Relaxed point defects in C3Si2Be2 (P42/nmc)

Each is one defect in a periodic cell, named by the atoms that it adds and removes. Nearby atoms may have rearranged, and its site needn't be the most stable one. Unless it was free, the lattice is the bulk crystal's, which may come from another functional.

One interstitial H atom (Be36C54HSi36, charge +1), loosely relaxed in r2SCAN:
127
Lattice="9.1763 0 0 0 9.1763 0 0 0 13.1856" pbc="T T T"
C 3.059 0.002 0.007
C 6.122 0.002 0.007
C 0.002 3.063 0.001
C 3.058 3.059 0.006
C 6.123 3.059 0.007
C 3.06 6.119 0.007
C 6.122 6.119 0.007
Si 0.001 7.652 1.035
Si 0.001 1.532 1.073
Si 3.062 1.532 1.088
Si 6.118 1.532 1.089
Si 0.001 4.589 1.088
Si 3.06 4.587 1.09
Si 6.119 4.587 1.09
Si 3.063 7.647 1.085
Si 6.117 7.647 1.085
C 1.521 1.522 2.237
C 4.589 1.534 2.234
C 7.657 1.522 2.237
C 1.529 4.585 2.231
C 4.589 4.59 2.229
C 7.648 4.585 2.232
C 1.52 7.646 2.221
C 7.658 7.646 2.222
C 4.589 7.651 2.238
Be 4.589 0.01 3.09
Be 1.535 3.057 3.099
Be 4.589 3.067 3.093
Be 7.644 3.057 3.099
Be 1.557 6.109 3.095
Be 4.589 6.113 3.091
Be 7.621 6.109 3.095
Be 1.589 9.173 3.078
Be 7.589 9.173 3.079
Be 0 7.584 3.287
Be 0 1.514 3.435
Be 3.075 1.544 3.506
Be 6.102 1.544 3.507
Be 0.001 4.58 3.494
Be 3.065 4.586 3.502
Be 6.113 4.586 3.502
Be 3.085 7.643 3.514
Be 6.092 7.643 3.514
C 3.061 0.009 4.366
C 6.115 0.009 4.366
C 0.001 3.022 4.369
C 3.06 3.063 4.371
C 6.116 3.063 4.371
C 0.001 6.134 4.362
C 3.061 6.119 4.367
C 6.116 6.119 4.367
C 0.001 9.122 4.442
H 0 8.035 4.728
Si 4.588 0.004 5.515
Si 1.534 3.065 5.509
Si 4.588 3.062 5.512
Si 7.643 3.065 5.509
Si 1.543 6.119 5.511
Si 4.588 6.12 5.512
Si 7.634 6.119 5.511
Si 1.603 0.034 5.56
Si 7.573 0.034 5.559
C 1.537 1.55 6.61
C 4.588 1.532 6.6
C 7.636 1.55 6.61
C 1.526 4.595 6.592
C 4.588 4.591 6.595
C 7.647 4.595 6.591
C 1.536 7.658 6.597
C 4.588 7.653 6.595
C 7.637 7.659 6.596
Si 3.065 1.544 7.7
Si 6.109 1.544 7.701
Si 9.175 1.54 7.695
Si 3.058 4.595 7.686
Si 6.117 4.595 7.687
Si 9.175 4.599 7.685
Si 3.064 7.647 7.695
Si 6.11 7.647 7.696
Si 9.174 7.66 7.688
C 0 0.009 8.82
C 3.062 0.005 8.823
C 6.115 0.005 8.823
C 0 3.069 8.821
C 3.063 3.069 8.826
C 6.114 3.069 8.826
C 0 6.129 8.817
C 3.06 6.122 8.824
C 6.116 6.122 8.824
Be 1.531 0.006 9.682
Be 4.588 0.004 9.691
Be 7.646 0.006 9.682
Be 1.531 3.066 9.685
Be 4.588 3.069 9.695
Be 7.646 3.066 9.685
Be 1.53 6.124 9.682
Be 4.588 6.123 9.691
Be 7.647 6.124 9.682
Be 0.001 1.535 10.104
Be 3.061 1.535 10.106
Be 6.117 1.535 10.107
Be 0.001 4.589 10.101
Be 3.061 4.591 10.104
Be 6.117 4.591 10.104
Be 0.001 7.65 10.103
Be 3.061 7.651 10.106
Be 6.117 7.651 10.106
C 1.531 1.535 10.961
C 4.589 1.532 10.968
C 7.647 1.535 10.961
C 1.531 4.59 10.961
C 4.589 4.59 10.97
C 7.647 4.59 10.961
C 4.589 7.649 10.969
C 1.531 7.65 10.963
C 7.647 7.65 10.963
Si 1.536 0.006 12.091
Si 4.59 0.003 12.103
Si 7.646 0.006 12.091
Si 1.532 3.062 12.098
Si 4.591 3.059 12.105
Si 7.648 3.062 12.099
Si 1.535 6.116 12.094
Si 4.591 6.117 12.103
Si 7.646 6.116 12.094
C 0.003 0.009 13.174
C 0.002 6.115 13.178

One interstitial H atom (Be36C54HSi36, charge -1), loosely relaxed in r2SCAN:
127
Lattice="9.1763 0 0 0 9.1763 0 0 0 13.1856" pbc="T T T"
H 1.529 1.529 0
C 3.099 3.102 0.001
C 9.135 3.101 -0.001
C 0.001 6.121 0.003
C 3.056 6.119 0
C 6.122 6.12 -0.001
C 3.1 9.137 0.001
Si 0.073 1.53 1.038
Si 2.987 1.531 1.037
Si 6.116 1.532 1.096
Si 3.068 4.598 1.086
Si 6.115 4.587 1.088
Si 9.167 4.597 1.086
Si 3.068 7.641 1.085
Si 9.168 7.645 1.087
Si 6.116 7.653 1.088
C 4.577 1.53 2.217
C 7.657 1.53 2.216
C 1.529 4.59 2.225
C 4.592 4.593 2.235
C 7.641 4.593 2.233
C 1.529 7.647 2.226
C 4.591 7.644 2.234
C 7.64 7.643 2.233
C 1.53 1.53 2.281
Be 4.585 0.009 3.079
Be 7.646 0.008 3.078
Be 1.528 3.062 3.099
Be 4.585 3.052 3.079
Be 7.646 3.053 3.078
Be 1.528 6.118 3.088
Be 4.591 6.119 3.096
Be 7.64 6.119 3.097
Be 1.528 9.175 3.099
Be 3.055 1.53 3.483
Be 6.115 1.53 3.489
Be 9.174 1.53 3.482
Be 3.062 4.588 3.501
Be 6.115 4.587 3.506
Be 9.17 4.588 3.5
Be 3.061 7.648 3.502
Be 6.115 7.649 3.505
Be 9.17 7.648 3.5
C 3.06 -0.001 4.37
C 6.116 0.002 4.368
C 9.172 -0.001 4.368
C 3.06 3.061 4.37
C 6.117 3.058 4.368
C 9.172 3.061 4.368
C 3.058 6.118 4.369
C 6.117 6.118 4.373
C 9.175 6.118 4.368
Si 1.527 0 5.503
Si 1.527 3.058 5.502
Si 4.588 3.06 5.5
Si 7.646 3.059 5.499
Si 1.527 6.117 5.505
Si 4.588 6.117 5.507
Si 7.646 6.117 5.507
Si 4.588 9.174 5.5
Si 7.645 9.175 5.499
C 1.526 1.529 6.594
C 4.586 1.529 6.591
C 7.644 1.529 6.59
C 1.527 4.586 6.595
C 4.587 4.588 6.593
C 7.644 4.587 6.591
C 1.526 7.647 6.595
C 4.586 7.647 6.593
C 7.643 7.647 6.591
Si 3.057 1.53 7.682
Si 6.115 1.53 7.68
Si 9.172 1.53 7.682
Si 3.058 4.59 7.684
Si 6.116 4.59 7.679
Si 9.171 4.59 7.683
Si 3.057 7.646 7.685
Si 6.115 7.647 7.678
Si 9.171 7.646 7.684
C 6.116 0 8.816
C 3.059 3.063 8.816
C 6.116 3.06 8.817
C 9.175 3.063 8.815
C 0.001 6.118 8.816
C 3.056 6.118 8.817
C 6.116 6.119 8.813
C 3.06 9.174 8.816
C 9.174 9.174 8.815
Be 1.528 0.003 9.703
Be 1.528 3.059 9.702
Be 4.586 3.064 9.685
Be 7.647 3.063 9.683
Be 1.528 6.118 9.696
Be 4.585 6.117 9.679
Be 7.648 6.118 9.679
Be 4.586 9.172 9.685
Be 7.646 9.172 9.684
Be 3.061 1.53 10.086
Be 6.117 1.53 10.097
Be 9.173 1.531 10.084
Be 0.007 4.589 10.106
Be 3.05 4.588 10.107
Be 6.117 4.593 10.089
Be 0.007 7.649 10.106
Be 3.05 7.65 10.107
Be 6.117 7.642 10.088
C 1.528 1.53 10.903
C 4.588 1.53 10.96
C 7.646 1.531 10.959
C 1.528 4.578 10.969
C 4.591 4.595 10.952
C 7.642 4.594 10.951
C 4.591 7.642 10.952
C 7.642 7.643 10.95
C 1.528 7.658 10.968
Si 1.53 0.075 12.149
Si 1.53 2.987 12.148
Si 4.594 3.069 12.1
Si 7.639 3.069 12.099
Si 1.528 6.119 12.09
Si 4.586 6.119 12.099
Si 7.653 6.119 12.095
Si 4.595 9.168 12.1
Si 7.638 9.169 12.098
C 6.117 0.004 13.184
C 6.117 3.059 13.184
C 9.135 9.139 13.183
